Relaxed structures: C2/m CuAl(11-2) on Fm-3m CaO(100)

2 cells of CuAl(11-2) on 9 of CaO(100), with [111] along [011]; the film is strained by +1.0% and −4.8% in the plane and +1.7% along its normal. The learned potential PET-MAD placed the film on the substrate, for up to three pairs of terminations. DFT then relaxed up to 6 Å on each side of the interface, with the rest of the substrate held and the rest of the film rigid, and the same atoms of each slab alone.

The interface (50 Al, 72 Ca, 50 Cu and 72 O atoms), relaxed in r2SCAN+rVV10:
244
Lattice="-10.1675 0 0 -3.3892 -10.1675 0 0 0 44.8" pbc="T T F"
Ca -11.861 -8.476 6.894
Ca -8.472 -8.476 6.894
Ca -5.083 -8.476 6.894
O -10.168 -6.781 6.925
O -6.779 -6.781 6.925
O -3.39 -6.781 6.925
Ca -11.861 -5.087 6.894
Ca -8.472 -5.087 6.894
Ca -5.083 -5.087 6.894
O -10.168 -3.392 6.925
O -6.779 -3.392 6.925
O -3.39 -3.392 6.925
Ca -8.472 -1.698 6.894
Ca -5.083 -1.698 6.894
Ca -1.694 -1.698 6.894
O -6.779 -0.003 6.925
O -3.39 -0.003 6.925
O -0.001 -0.003 6.925
O -11.863 -8.473 9.27
O -8.474 -8.473 9.27
O -5.085 -8.473 9.27
Ca -10.167 -6.779 9.26
Ca -6.778 -6.779 9.26
Ca -3.389 -6.779 9.26
O -8.474 -5.084 9.27
O -5.085 -5.084 9.27
O -1.695 -5.084 9.27
Ca -10.167 -3.39 9.26
Ca -6.778 -3.39 9.26
Ca -3.389 -3.39 9.26
O -8.474 -1.695 9.27
O -5.085 -1.695 9.27
O -1.695 -1.695 9.27
Ca -10.167 -0.001 9.26
Ca -6.778 -0.001 9.26
Ca -3.389 -0.001 9.26
Ca -11.862 -8.473 11.652
Ca -8.473 -8.473 11.652
Ca -5.084 -8.473 11.652
O -10.168 -6.778 11.652
O -6.778 -6.778 11.652
O -3.389 -6.778 11.652
Ca -8.473 -5.084 11.652
Ca -5.084 -5.084 11.652
Ca -1.695 -5.084 11.652
O -10.168 -3.389 11.652
O -6.778 -3.389 11.652
O -3.389 -3.389 11.652
Ca -8.473 -1.695 11.652
Ca -5.084 -1.695 11.652
Ca -1.695 -1.695 11.652
O -6.778 0 11.652
O -3.389 0 11.652
O 0 0 11.652
O -11.862 -8.473 14.048
O -8.473 -8.473 14.048
O -5.084 -8.473 14.048
Ca -10.168 -6.778 14.048
Ca -6.778 -6.778 14.048
Ca -3.389 -6.778 14.048
O -8.473 -5.084 14.048
O -5.084 -5.084 14.048
O -1.695 -5.084 14.048
Ca -10.168 -3.389 14.048
Ca -6.778 -3.389 14.048
Ca -3.389 -3.389 14.048
O -8.473 -1.695 14.048
O -5.084 -1.695 14.048
O -1.695 -1.695 14.048
Ca -6.778 0 14.048
Ca -3.389 0 14.048
Ca 0 0 14.048
Ca -11.862 -8.473 16.445
Ca -8.473 -8.473 16.445
Ca -5.084 -8.473 16.445
O -10.168 -6.778 16.445
O -6.778 -6.778 16.445
O -3.389 -6.778 16.445
Ca -8.473 -5.084 16.445
Ca -5.084 -5.084 16.445
Ca -1.695 -5.084 16.445
O -10.168 -3.389 16.445
O -6.778 -3.389 16.445
O -3.389 -3.389 16.445
Ca -8.473 -1.695 16.445
Ca -5.084 -1.695 16.445
Ca -1.695 -1.695 16.445
O -6.778 0 16.445
O -3.389 0 16.445
O 0 0 16.445
O -11.862 -8.473 18.841
O -8.473 -8.473 18.841
O -5.084 -8.473 18.841
Ca -10.168 -6.778 18.841
Ca -6.778 -6.778 18.841
Ca -3.389 -6.778 18.841
O -8.473 -5.084 18.841
O -5.084 -5.084 18.841
O -1.695 -5.084 18.841
Ca -10.168 -3.389 18.841
Ca -6.778 -3.389 18.841
Ca -3.389 -3.389 18.841
O -8.473 -1.695 18.841
O -5.084 -1.695 18.841
O -1.695 -1.695 18.841
Ca -6.778 0 18.841
Ca -3.389 0 18.841
Ca 0 0 18.841
Ca -11.864 -8.462 21.196
Ca -8.497 -8.472 21.21
Ca -5.077 -8.457 21.193
O -6.81 -6.752 21.224
O -3.384 -6.778 21.197
O -10.155 -6.749 21.224
Ca -8.484 -5.097 21.216
Ca -5.08 -5.093 21.218
Ca -1.697 -5.086 21.238
Ca -8.475 -1.703 21.224
Ca -5.091 -1.697 21.249
Ca -1.701 -1.689 21.208
O -6.765 -0.034 21.242
O -0.031 -0.023 21.213
O -10.181 -3.389 21.291
O -6.79 -3.402 21.263
O -3.38 -3.332 21.299
O -3.395 -0.052 21.252
O -8.53 -8.467 23.439
O -5.092 -8.46 23.427
O -11.869 -8.468 23.459
O -11.828 -5.053 23.498
O -5.097 -5.084 23.456
O -8.51 -1.729 23.461
Ca -13.483 -10.113 23.562
Ca -6.844 -10 23.618
Ca -10.225 -6.853 23.627
Ca -6.701 -6.829 23.624
Ca -6.807 -3.405 23.649
Ca -10.254 -10.124 23.707
Ca -3.412 -6.787 23.673
Ca -3.401 -3.561 23.718
Ca -10.206 -3.365 23.756
O -5.037 -1.735 23.91
O -8.453 -5.237 23.985
O -1.688 -1.52 24.102
Al -8.428 -5.4 25.839
Al -5.042 -1.762 25.778
Al -1.754 -0.986 25.862
Cu -3.506 -8.868 26.185
Cu -6.673 -3.52 26.434
Al -5.643 -8.202 26.535
Cu -7.299 -9.946 26.575
Al -11.747 -7.547 26.603
Cu -10.895 -4.942 26.551
Al -8.99 -3.027 26.735
Cu -3.805 -6.497 26.839
Al -9.607 -9.183 26.934
Cu -7.252 -1.254 26.888
Al -3.221 -4.101 26.999
Cu -7.723 -7.51 27.243
Al -6.065 -5.586 27.285
Al -9.579 -0.53 27.373
Cu -1.018 -2.654 27.474
Cu -9.87 -6.786 27.818
Cu -3.212 -1.765 27.808
Al -3.561 -8.203 28.649
Cu -12.093 -6.026 28.553
Cu -5.335 -0.937 28.555
Al -6.947 -3.012 28.791
Al -6.758 -9.601 28.904
Al -10.15 -4.557 28.931
Cu -5.828 -7.295 29.093
Al -4.071 -5.491 29.245
Cu -9.255 -2.228 29.151
Al -7.47 -0.291 29.193
Cu -9.066 -8.655 29.371
Cu -2.341 -3.635 29.385
Al -8.131 -6.36 29.526
Al -1.433 -1.294 29.557
Al -11.34 -7.821 29.945
Al -4.552 -2.752 29.931
Cu -12.969 -10.009 30.022
Cu -6.169 -4.908 30.035
Cu -4.993 -9.19 30.572
Cu -8.385 -4.118 30.595
Cu -7.176 -8.361 31.072
Al -1.958 -5.408 31.1
Cu -10.574 -3.284 31.093
Al -5.354 -0.312 31.087
Al -5.191 -6.88 31.503
Al -8.58 -1.796 31.503
Cu -11.024 -9.603 31.661
Cu -4.245 -4.519 31.661
Al -9.274 -7.785 31.83
Al -2.495 -2.701 31.83
Cu -7.526 -5.966 31.996
Cu -0.747 -0.882 31.996
Al -3.192 -8.689 32.159
Al -6.581 -3.605 32.159
Al -6.416 -10.145 32.541
Al -9.805 -5.061 32.541
Cu -11.374 -7.197 32.568
Cu -4.596 -2.113 32.568
Cu -3.393 -6.388 33.082
Cu -6.782 -1.304 33.082
Cu -5.594 -5.577 33.608
Cu -8.983 -0.493 33.608
Al -7.149 -7.714 33.691
Al -10.538 -2.631 33.691
Al -10.369 -9.197 34.073
Al -3.591 -4.113 34.073
Cu -9.44 -6.825 34.193
Cu -2.661 -1.741 34.193
Al -4.299 -10.088 34.396
Al -7.688 -5.004 34.396
Cu -12.702 -8.254 34.523
Cu -5.924 -3.17 34.523
Al -11.792 -5.919 34.734
Al -5.013 -0.835 34.734
Cu -6.401 -9.499 35.118
Al -4.787 -7.357 35.059
Cu -9.79 -4.415 35.118
Al -8.176 -2.273 35.059
Cu -8.558 -8.651 35.677
Cu -1.78 -3.567 35.677
Cu -10.774 -7.869 36.147
Cu -3.996 -2.785 36.147
Al -12.364 -9.991 36.185
Al -5.586 -4.907 36.185
Al -8.865 -6.367 36.67
Al -2.087 -1.283 36.67
Cu -4.473 -9.1 36.768
Cu -7.862 -4.017 36.768
Cu -11.108 -5.528 37.076
Cu -4.33 -0.444 37.076
Al -2.626 -7.461 37.177
Al -6.015 -2.377 37.177
Al -9.99 -9.907 37.301
Al -3.212 -4.823 37.301
Al -6.769 -8.255 37.355
Al -10.158 -3.172 37.355
Cu -4.799 -6.75 37.529
Cu -8.188 -1.666 37.529
Cu -6.957 -5.901 37.986
Cu -10.346 -0.817 37.986

The strained slab of C2/m CuAl(11-2) alone (50 Al and 50 Cu atoms), relaxed in r2SCAN+rVV10:
100
Lattice="-10.1675 0 0 -3.3892 -10.1675 0 0 0 25.6" pbc="T T F"
Cu -3.579 -8.768 6.869
Cu -6.968 -3.684 6.869
Al -5.802 -8.046 7.079
Al -11.794 -7.321 7.124
Al -8.548 -5.605 7.083
Al -9.191 -2.961 7.079
Al -5.016 -2.238 7.124
Al -1.769 -0.521 7.084
Cu -7.519 -9.996 7.297
Cu -10.909 -4.912 7.297
Cu -3.888 -6.434 7.564
Cu -7.277 -1.351 7.564
Al -9.851 -9.173 7.696
Al -3.072 -4.089 7.695
Al -6.065 -5.497 8.093
Al -9.453 -0.412 8.094
Cu -7.804 -7.681 8.191
Cu -1.026 -2.598 8.191
Cu -9.988 -6.851 8.681
Cu -3.209 -1.767 8.681
Al -3.602 -8.2 9.307
Cu -12.138 -6.003 9.287
Al -6.991 -3.117 9.307
Cu -5.359 -0.919 9.286
Al -6.755 -9.593 9.615
Al -10.145 -4.51 9.615
Cu -5.844 -7.29 9.826
Cu -9.233 -2.206 9.826
Al -4.088 -5.477 9.98
Al -7.476 -0.394 9.981
Cu -9.12 -8.699 10.159
Cu -2.343 -3.615 10.159
Al -8.161 -6.354 10.291
Al -1.382 -1.27 10.291
Cu -12.962 -9.959 10.743
Al -11.404 -7.839 10.663
Cu -6.184 -4.876 10.743
Al -4.626 -2.755 10.663
Cu -4.998 -9.17 11.298
Cu -8.388 -4.086 11.298
Cu -7.183 -8.346 11.81
Al -1.963 -5.393 11.836
Cu -10.572 -3.263 11.81
Al -5.352 -0.308 11.836
Al -5.204 -6.862 12.234
Al -8.593 -1.778 12.234
Cu -11.036 -9.585 12.391
Cu -4.258 -4.501 12.391
Al -9.286 -7.766 12.561
Al -2.508 -2.683 12.561
Cu -7.538 -5.948 12.727
Cu -0.76 -0.864 12.727
Al -3.204 -8.671 12.889
Al -6.593 -3.587 12.889
Al -6.428 -10.127 13.272
Cu -11.386 -7.179 13.298
Al -9.817 -5.043 13.272
Cu -4.608 -2.095 13.298
Cu -3.405 -6.37 13.812
Cu -6.794 -1.286 13.812
Cu -5.606 -5.559 14.338
Cu -8.995 -0.475 14.338
Al -7.161 -7.696 14.422
Al -10.55 -2.612 14.422
Al -10.381 -9.179 14.804
Al -3.603 -4.095 14.804
Cu -9.452 -6.807 14.924
Cu -2.674 -1.723 14.924
Al -4.311 -10.07 15.127
Al -7.7 -4.986 15.127
Cu -12.715 -8.236 15.253
Cu -5.937 -3.152 15.253
Al -11.804 -5.901 15.464
Al -5.026 -0.817 15.464
Cu -6.413 -9.481 15.849
Al -4.799 -7.339 15.789
Cu -9.803 -4.397 15.849
Al -8.188 -2.255 15.789
Cu -8.571 -8.633 16.407
Cu -1.792 -3.549 16.407
Al -12.377 -9.973 16.916
Cu -10.786 -7.851 16.878
Al -5.599 -4.889 16.916
Cu -4.008 -2.767 16.878
Al -8.877 -6.349 17.401
Al -2.099 -1.265 17.401
Cu -4.485 -9.082 17.498
Cu -7.874 -3.999 17.498
Cu -11.12 -5.509 17.807
Cu -4.342 -0.426 17.807
Al -2.639 -7.443 17.908
Al -6.028 -2.359 17.908
Al -10.002 -9.889 18.032
Al -3.224 -4.805 18.032
Al -6.781 -8.237 18.086
Al -10.17 -3.154 18.086
Cu -4.812 -6.731 18.259
Cu -8.201 -1.648 18.259
Cu -6.97 -5.883 18.717
Cu -10.359 -0.799 18.717
